Relaxed structures: Al0.1875Ga0.8125N/In0.1875Al0.125Ga0.6875N on Al0.1875Ga0.8125N(10−10)

Each layer is strained to the substrate's lattice, and an alloy is one quasirandom cell.

Bulk In0.1875Al0.125Ga0.6875N, strained in its (10-10) plane (2 Al, 11 Ga, 3 In and 16 N atoms), relaxed in r2SCAN+rVV10:
32
Lattice="10.284 0 0 0 6.334 0 0 -3.167 5.7048" pbc="T T T"
N 5.961 1.569 0.929
N 0.658 4.75 0.913
Ga 8.991 4.747 0.928
N 5.706 4.763 0.94
In 3.867 1.565 0.958
Ga 8.94 1.592 0.96
Al 3.82 4.749 0.968
N 0.611 1.596 1.064
N 8.309 3.193 1.797
Ga 1.229 -0.009 1.932
Ga 6.446 -0.028 1.902
N 8.383 -0.019 1.926
Ga 1.302 3.187 1.914
Ga 6.395 3.192 1.883
N 3.164 -0.135 1.965
N 3.242 3.283 1.993
N 0.585 0.119 3.742
N 0.756 3.069 3.732
Ga 3.877 0.002 3.772
N 5.812 0.005 3.758
Ga 8.941 0.024 3.809
In 8.952 3.135 3.773
Al 3.876 3.158 3.78
N 5.779 3.157 3.767
N 3.37 -1.618 4.635
Ga 6.413 -1.577 4.741
In 1.274 -1.555 4.779
N 8.35 -1.497 4.823
Ga 1.335 1.579 4.758
N 3.299 1.609 4.799
Ga 6.351 1.574 4.781
N 8.268 1.492 4.854

A superlattice of the two layers (10 Al, 48 Ga, 6 In and 64 N atoms), relaxed in r2SCAN:
128
Lattice="10.284 0 0 0 6.334 0 0 0 22.3745" pbc="T T T"
Ga 3.864 1.583 0.926
N 5.8 1.583 0.894
N 0.697 4.745 0.92
Ga 3.81 4.747 0.877
N 5.753 4.747 0.871
Ga 9.004 4.726 0.91
Ga 8.967 1.606 0.951
N 0.629 1.59 1.103
Ga 6.405 3.177 1.819
N 3.149 6.331 1.804
Ga 6.418 6.32 1.8
N 8.361 6.318 1.82
Al 1.273 3.181 1.865
N 3.173 3.167 1.852
N 8.343 3.182 1.869
Al 1.257 6.321 1.853
N 0.66 3.181 3.645
Al 3.827 3.167 3.638
N 5.72 3.167 3.643
N 0.663 6.32 3.642
Ga 3.834 6.332 3.635
N 5.782 6.332 3.636
Ga 8.998 3.17 3.677
Ga 8.992 6.33 3.658
N 3.233 1.616 4.545
N 3.235 4.716 4.536
Ga 1.281 1.584 4.574
Ga 6.401 1.588 4.564
N 8.359 1.582 4.581
Ga 1.285 4.749 4.593
Ga 6.403 4.743 4.565
N 8.354 4.752 4.584
N 0.69 1.581 6.448
Ga 3.819 1.582 6.41
N 5.771 1.584 6.406
Ga 9.007 1.582 6.41
Ga 3.831 4.749 6.386
N 5.777 4.749 6.403
N 0.681 4.753 6.447
Ga 9.003 4.753 6.408
N 8.35 0 7.314
Al 1.268 3.174 7.314
N 3.157 3.182 7.306
Ga 6.417 3.168 7.324
N 8.363 3.168 7.322
Al 1.282 6.327 7.314
N 3.179 6.313 7.343
Ga 6.403 6.332 7.328
N 0.661 3.191 9.102
Ga 3.837 3.192 9.129
N 0.659 6.314 9.093
Al 3.826 6.312 9.124
Ga 9 6.323 9.132
N 5.723 -0.001 9.157
N 5.786 3.169 9.166
Ga 8.995 3.183 9.156
N 3.186 1.55 9.9
Ga 1.255 1.582 10.01
N 8.388 1.572 10.048
Ga 6.443 1.573 10.062
Ga 1.299 4.757 10.074
N 3.263 4.79 10.141
Ga 6.386 4.763 10.105
N 8.341 4.769 10.073
N 0.685 1.589 11.873
In 3.837 1.567 11.898
N 5.939 1.567 11.927
Ga 8.996 1.573 11.891
N 0.653 4.75 11.916
Ga 8.997 4.771 11.898
Al 3.837 4.754 11.978
N 5.73 4.767 11.952
N 8.326 3.178 12.713
Ga 1.318 3.167 12.839
Ga 1.25 0.007 12.867
N 8.396 -0.001 12.895
Ga 6.404 3.181 12.864
Ga 6.454 6.321 12.896
N 3.257 3.278 12.972
N 3.181 6.21 12.951
N 5.82 0.005 14.743
N 0.598 0.128 14.68
N 0.76 3.053 14.659
In 8.954 3.136 14.708
N 5.793 3.157 14.744
Ga 3.885 0.005 14.752
Ga 8.956 0.03 14.773
Al 3.887 3.157 14.755
N 3.377 4.714 15.615
Ga 1.342 1.58 15.711
In 1.276 4.772 15.711
Ga 6.422 4.757 15.712
N 8.28 1.499 15.808
N 3.305 1.612 15.77
Ga 6.362 1.574 15.752
N 8.365 4.835 15.778
N 0.664 1.583 17.569
Al 3.828 1.583 17.634
N 5.714 1.593 17.605
Ga 8.999 1.58 17.587
In 3.863 4.736 17.649
N 5.961 4.735 17.597
Ga 8.957 4.758 17.623
N 0.631 4.762 17.72
Ga 6.406 0.024 18.542
N 8.322 0.025 18.464
Ga 1.304 0.026 18.581
N 3.169 3.019 18.64
Ga 6.453 3.137 18.556
N 8.391 3.146 18.581
Ga 1.236 3.152 18.595
N 3.244 0.136 18.673
Ga 3.879 3.147 20.444
N 5.811 3.167 20.399
N 0.591 3.259 20.41
N 0.753 6.259 20.404
N 5.785 6.326 20.417
Al 3.883 0.012 20.455
Ga 8.946 3.177 20.462
In 8.947 6.323 20.452
N 3.422 1.548 21.423
Ga 6.374 1.594 21.404
Ga 1.321 4.744 21.403
Ga 6.37 4.733 21.398
N 3.274 4.774 21.358
In 1.315 1.611 21.481
N 8.318 1.686 21.505
N 8.29 4.646 21.502
